Relaxed structures: P63/mmc BN(0001) on Fd-3m Ge(111)

7 cells of BN(0001) on 3 of Ge(111), with [5-4-10] along [1-21]; the film is strained by +4.7% and +4.7% in the plane and +0.4% along its normal. The learned potential PET-MAD placed the film on the substrate, for up to three pairs of terminations. DFT then relaxed up to 6 Å on each side of the interface, with the rest of the substrate held and the rest of the film rigid, and the same atoms of each slab alone.

The interface (42 B, 42 Ge, 3 H and 42 N atoms), relaxed in r2SCAN+rVV10:
129
Lattice="0 6.9296 0 -6.0012 -3.4648 0 0 0 56" pbc="T T F"
H -5.991 1.156 6.736
H -1.99 1.156 6.736
H -3.99 4.621 6.736
Ge -5.992 1.157 8.278
Ge -1.992 1.157 8.278
Ge -3.992 4.622 8.278
Ge -5.993 -1.153 9.057
Ge -3.993 2.312 9.057
Ge -1.992 5.776 9.057
Ge -5.994 -1.154 11.502
Ge -3.993 2.311 11.502
Ge -1.993 5.775 11.502
Ge -3.994 0.001 12.324
Ge -5.994 3.465 12.324
Ge -1.993 3.465 12.324
Ge -4.001 0 14.773
Ge 0 0 14.773
Ge -2 3.465 14.773
Ge -4.001 -2.31 15.59
Ge -2 1.155 15.59
Ge 0 4.62 15.59
Ge -4.001 -2.31 18.04
Ge -2 1.155 18.04
Ge 0 4.62 18.04
Ge -2 -1.155 18.857
Ge -4.001 2.31 18.857
Ge 0 2.31 18.857
Ge -2 -1.155 21.307
Ge -4.001 2.31 21.307
Ge 0 2.31 21.307
Ge -4.001 0 22.123
Ge 0 0 22.123
Ge -2 3.465 22.123
Ge -4.018 0.007 24.585
Ge -0.001 0.02 24.584
Ge -2.003 3.465 24.585
Ge -4.005 -2.305 25.405
Ge -2.013 1.164 25.4
Ge -0.008 4.635 25.399
Ge -3.881 -2.214 27.898
Ge -1.998 1.033 27.896
Ge -0.139 4.693 27.893
Ge -4.015 2.326 28.288
Ge 0 2.321 28.41
Ge -2.003 -1.133 29.104
N -5.707 -2.663 32.282
B -4.562 -1.675 32.288
N -4.846 -0.189 32.282
N -2.278 0.309 32.306
B -3.704 0.802 32.292
B -1.136 1.296 32.292
N -3.99 2.288 32.286
B -5.421 2.781 32.29
N -1.418 2.783 32.283
B -2.847 3.279 32.291
B -0.274 3.774 32.287
N -3.136 4.76 32.305
N -0.559 5.256 32.3
B -1.991 5.751 32.283
B -5.718 -2.666 35.586
N -4.575 -1.676 35.587
B -4.86 -0.191 35.586
B -2.288 0.304 35.586
N -3.717 0.799 35.586
N -1.145 1.294 35.586
B -4.003 2.284 35.583
N -5.432 2.778 35.586
B -1.431 2.779 35.584
N -2.86 3.274 35.585
N -0.288 3.769 35.587
B -3.146 4.759 35.587
B -0.575 5.254 35.587
N -2.003 5.749 35.586
N -5.72 -2.664 38.84
B -4.577 -1.674 38.84
N -4.863 -0.189 38.84
N -2.291 0.306 38.84
B -3.72 0.801 38.84
B -1.147 1.296 38.84
N -4.005 2.286 38.84
B -5.434 2.781 38.84
N -1.433 2.781 38.84
B -2.862 3.276 38.84
B -0.29 3.771 38.84
N -3.148 4.761 38.84
N -0.576 5.255 38.84
B -2.005 5.75 38.84
B -5.72 -2.664 42.087
N -4.577 -1.674 42.087
B -4.863 -0.189 42.087
B -2.291 0.306 42.087
N -3.72 0.801 42.087
N -1.147 1.296 42.087
B -4.005 2.286 42.087
N -5.434 2.781 42.087
B -1.433 2.781 42.087
N -2.862 3.276 42.087
N -0.29 3.771 42.087
B -3.148 4.761 42.087
B -0.576 5.255 42.087
N -2.005 5.75 42.087
N -5.716 -2.661 45.536
B -4.573 -1.671 45.536
N -4.859 -0.186 45.536
N -2.287 0.309 45.536
B -3.716 0.804 45.536
B -1.144 1.299 45.536
N -4.002 2.289 45.536
B -5.431 2.784 45.536
N -1.43 2.784 45.536
B -2.859 3.279 45.536
B -0.287 3.774 45.536
N -3.144 4.763 45.536
N -0.573 5.258 45.536
B -2.001 5.754 45.536
B -5.726 -2.681 48.946
N -4.583 -1.691 48.947
B -4.869 -0.206 48.946
B -2.297 0.288 48.946
N -3.725 0.784 48.947
N -1.154 1.279 48.947
B -4.012 2.268 48.946
N -5.44 2.764 48.947
B -1.44 2.763 48.946
N -2.868 3.259 48.947
N -0.296 3.754 48.947
B -3.154 4.743 48.946
B -0.582 5.238 48.946
N -2.011 5.734 48.947

The strained slab of P63/mmc BN(0001) alone (42 B and 42 N atoms), relaxed in r2SCAN+rVV10:
84
Lattice="0 6.9296 0 -6.0012 -3.4648 0 0 0 30.24" pbc="T T F"
N -5.715 -2.656 6.691
B -4.572 -1.666 6.693
N -4.858 -0.181 6.691
N -2.286 0.314 6.692
B -3.715 0.809 6.694
B -1.143 1.304 6.694
N -4 2.294 6.691
B -5.429 2.789 6.693
N -1.428 2.789 6.691
B -2.857 3.284 6.693
B -0.285 3.779 6.693
N -3.143 4.769 6.691
N -0.571 5.264 6.691
B -2 5.759 6.694
B -5.728 -2.66 10.078
N -4.585 -1.67 10.078
B -4.871 -0.185 10.078
B -2.298 0.309 10.078
N -3.727 0.804 10.078
N -1.155 1.299 10.078
B -4.013 2.289 10.078
N -5.442 2.784 10.078
B -1.441 2.784 10.078
N -2.87 3.279 10.078
N -0.298 3.774 10.078
B -3.156 4.764 10.078
B -0.584 5.259 10.078
N -2.013 5.754 10.078
N -5.728 -2.659 13.498
B -4.585 -1.669 13.498
N -4.871 -0.184 13.498
N -2.299 0.311 13.498
B -3.727 0.806 13.498
B -1.155 1.301 13.498
N -4.013 2.291 13.498
B -5.442 2.786 13.498
N -1.441 2.786 13.498
B -2.87 3.281 13.498
B -0.298 3.776 13.498
N -3.156 4.766 13.498
N -0.584 5.261 13.498
B -2.013 5.756 13.498
B -5.728 -2.659 16.745
N -4.585 -1.669 16.745
B -4.871 -0.184 16.745
B -2.299 0.311 16.745
N -3.727 0.806 16.745
N -1.155 1.301 16.745
B -4.013 2.291 16.745
N -5.442 2.786 16.745
B -1.441 2.786 16.745
N -2.87 3.281 16.745
N -0.298 3.776 16.745
B -3.156 4.766 16.745
B -0.584 5.261 16.745
N -2.013 5.756 16.745
N -5.724 -2.656 20.194
B -4.581 -1.666 20.194
N -4.867 -0.181 20.194
N -2.295 0.314 20.194
B -3.724 0.809 20.194
B -1.152 1.304 20.194
N -4.01 2.294 20.194
B -5.439 2.789 20.194
N -1.438 2.789 20.194
B -2.867 3.284 20.194
B -0.295 3.779 20.194
N -3.152 4.769 20.194
N -0.581 5.263 20.194
B -2.009 5.759 20.194
B -5.734 -2.676 23.604
N -4.591 -1.686 23.605
B -4.877 -0.201 23.604
B -2.305 0.293 23.604
N -3.733 0.789 23.605
N -1.162 1.284 23.605
B -4.02 2.273 23.604
N -5.448 2.769 23.605
B -1.448 2.768 23.604
N -2.876 3.264 23.605
N -0.304 3.759 23.605
B -3.162 4.748 23.604
B -0.59 5.243 23.604
N -2.019 5.739 23.605
